Relaxed structures: Fd-3m LuIr2(100) on P4/nmm Ba2OTe(001)

1 cell of LuIr2(100) on 1 of Ba2OTe(001), with [01-1] along [100]; the film is strained by −4.0% and −4.0% in the plane and +5.2% along its normal. The learned potential PET-MAD placed the film on the substrate, for up to three pairs of terminations. DFT then relaxed up to 6 Å on each side of the interface, with the rest of the substrate held and the rest of the film rigid, and the same atoms of each slab alone.

The interface (8 Ba, 14 Ir, 7 Lu, 4 O and 4 Te atoms), relaxed in r2SCAN+rVV10:
37
Lattice="5.0417 0 0 0 5.0417 0 0 0 44.8" pbc="T T F"
Ba 0.003 2.524 6.911
Te 2.523 0.003 7.233
O 0.005 2.526 9.291
Ba 5.036 0 10.197
Ba 2.514 2.521 10.193
O 2.521 0 11.074
Te 0 2.521 13.159
Ba 2.521 0 13.513
Ba 0 2.521 16.827
Te 2.521 0 17.181
O 0 2.521 19.266
Ba 2.52 2.517 20.132
Ba 5.04 5.04 20.135
O 2.519 5.036 20.997
Te 5.039 2.514 23.021
Ba 2.518 5.033 23.489
Ir 1.244 2.509 25.531
Ir 3.789 2.508 25.531
Lu 5.036 5.029 26.455
Ir 2.515 1.24 27.399
Ir 2.516 3.773 27.402
Lu 5.035 2.507 28.354
Ir 1.242 5.029 29.342
Ir 3.777 5.029 29.352
Lu 2.514 2.508 30.303
Ir 5.037 1.247 31.3
Ir 5.036 3.768 31.3
Lu 2.515 5.03 32.278
Ir 1.259 2.512 33.262
Ir 3.776 2.507 33.263
Lu 5.037 5.028 34.134
Ir 2.517 1.227 35.209
Ir 2.521 3.774 35.22
Lu 5.038 2.506 36.026
Ir 1.2 5.025 37.172
Ir 3.846 5.029 37.166
Lu 2.516 2.502 37.948

The strained slab of Fd-3m LuIr2(100) alone (14 Ir and 7 Lu atoms), relaxed in r2SCAN+rVV10:
21
Lattice="5.0417 0 0 0 5.0417 0 0 0 25.6" pbc="T T F"
Ir 1.236 2.507 6.616
Ir 3.791 2.507 6.616
Lu 5.033 5.028 7.315
Ir 2.513 1.241 8.492
Ir 2.514 3.774 8.492
Lu 5.034 2.506 9.335
Ir 1.221 5.028 10.363
Ir 3.803 5.029 10.366
Lu 2.513 2.509 11.322
Ir 5.035 1.247 12.352
Ir 5.034 3.768 12.351
Lu 2.513 5.03 13.329
Ir 1.257 2.512 14.313
Ir 3.774 2.506 14.314
Lu 5.035 5.028 15.185
Ir 2.515 1.227 16.261
Ir 2.519 3.774 16.271
Lu 5.036 2.506 17.077
Ir 1.198 5.025 18.224
Ir 3.845 5.028 18.218
Lu 2.514 2.501 18.999

The interface (8 Ba, 14 Ir, 7 Lu, 4 O and 4 Te atoms), relaxed in r2SCAN+rVV10:
37
Lattice="5.0417 0 0 0 5.0417 0 0 0 44.8" pbc="T T F"
Ba 0.003 2.524 6.657
Te 2.523 0.003 6.979
O 0.005 2.526 9.038
Ba 5.036 0 9.944
Ba 2.514 2.521 9.939
O 2.521 0 10.82
Te 0 2.521 12.905
Ba 2.521 0 13.259
Ba 0 2.521 16.573
Te 2.521 0 16.927
O 0 2.521 19.012
Ba 5.036 0 19.896
Ba 2.518 2.521 19.89
O 2.513 0 20.788
Te 5.031 2.521 22.738
Ba 2.51 5.041 23.29
Lu 5.023 2.519 25.709
Ir 1.298 0.001 26.623
Ir 3.707 0.003 26.62
Lu 2.501 2.521 27.731
Ir 5.021 1.255 28.518
Ir 5.02 3.78 28.509
Lu 2.498 0 29.584
Ir 1.231 2.524 30.503
Ir 3.763 2.522 30.499
Lu 5.02 0.003 31.472
Ir 2.498 1.262 32.449
Ir 2.5 3.783 32.449
Lu 5.021 2.521 33.428
Ir 1.258 0.001 34.414
Ir 3.756 0.003 34.402
Lu 2.5 2.519 35.437
Ir 5.022 1.246 36.318
Ir 5.023 3.773 36.294
Lu 2.504 5.039 37.523
Ir 1.264 2.518 38.197
Ir 3.745 2.517 38.202

The strained slab of Fd-3m LuIr2(100) alone (14 Ir and 7 Lu atoms), relaxed in r2SCAN+rVV10:
21
Lattice="5.0417 0 0 0 5.0417 0 0 0 25.6" pbc="T T F"
Lu 5.016 2.479 6.604
Ir 1.287 0.008 7.42
Ir 3.702 0.004 7.418
Lu 2.495 2.492 8.551
Ir 5.016 3.728 9.274
Ir 5.015 1.194 9.372
Lu 2.495 5.022 10.386
Ir 1.234 2.52 11.301
Ir 3.759 2.522 11.303
Lu 5.016 0.002 12.279
Ir 2.494 1.261 13.256
Ir 2.496 3.782 13.256
Lu 5.016 2.521 14.235
Ir 1.254 0 15.221
Ir 3.752 0.002 15.209
Lu 2.496 2.518 16.244
Ir 5.018 1.245 17.125
Ir 5.019 3.772 17.101
Lu 2.5 5.038 18.33
Ir 1.26 2.517 19.004
Ir 3.74 2.516 19.009

The interface (8 Ba, 14 Ir, 7 Lu, 4 O and 4 Te atoms), relaxed in r2SCAN+rVV10:
37
Lattice="5.0417 0 0 0 5.0417 0 0 0 44.8" pbc="T T F"
Ba 0.003 2.524 6.687
Te 2.523 0.003 7.009
O 0.005 2.526 9.067
Ba 5.036 0 9.973
Ba 2.514 2.521 9.969
O 2.521 0 10.85
Te 0 2.521 12.935
Ba 2.521 0 13.289
Ba 0 2.521 16.603
Te 2.521 0 16.957
O 0 2.521 19.042
Ba 5.039 0.008 19.919
Ba 2.515 2.543 19.909
O 2.515 0.028 20.77
Te 5.034 2.534 22.903
Ba 2.521 0.089 23.251
Ir 1.13 3.304 25.257
Lu 3.703 2.385 25.941
Ir 2.446 4.91 26.866
Ir 5.016 4.965 26.924
Lu 1.195 2.387 27.878
Ir 3.701 1.221 28.789
Ir 3.709 3.729 28.802
Lu 1.193 4.964 29.793
Ir 2.438 2.473 30.757
Ir 4.964 2.479 30.767
Lu 3.716 4.994 31.739
Ir 1.194 1.212 32.716
Ir 1.196 3.732 32.716
Lu 3.714 2.47 33.66
Ir 2.527 4.994 34.613
Ir 0.003 4.985 34.749
Lu 1.151 2.464 35.591
Ir 3.678 1.23 36.594
Ir 3.672 3.685 36.572
Lu 1.103 4.981 37.559
Ir 1.976 2.455 38.139

The strained slab of Fd-3m LuIr2(100) alone (14 Ir and 7 Lu atoms), relaxed in r2SCAN+rVV10:
21
Lattice="5.0417 0 0 0 5.0417 0 0 0 25.92" pbc="T T F"
Ir 1.166 3.306 6.572
Lu 3.685 2.342 7.145
Ir 2.404 4.964 8.133
Ir 4.974 4.962 8.135
Lu 1.164 2.397 9.075
Ir 3.683 1.231 10.011
Ir 3.685 3.726 10.01
Lu 1.168 4.971 10.999
Ir 2.424 2.479 11.985
Ir 4.951 2.481 11.988
Lu 3.699 4.999 12.963
Ir 1.177 1.216 13.939
Ir 1.179 3.737 13.94
Lu 3.697 2.474 14.883
Ir 2.51 4.999 15.836
Ir 5.028 4.99 15.972
Lu 1.133 2.469 16.814
Ir 3.661 1.235 17.818
Ir 3.655 3.689 17.796
Lu 1.085 4.986 18.782
Ir 1.959 2.46 19.362
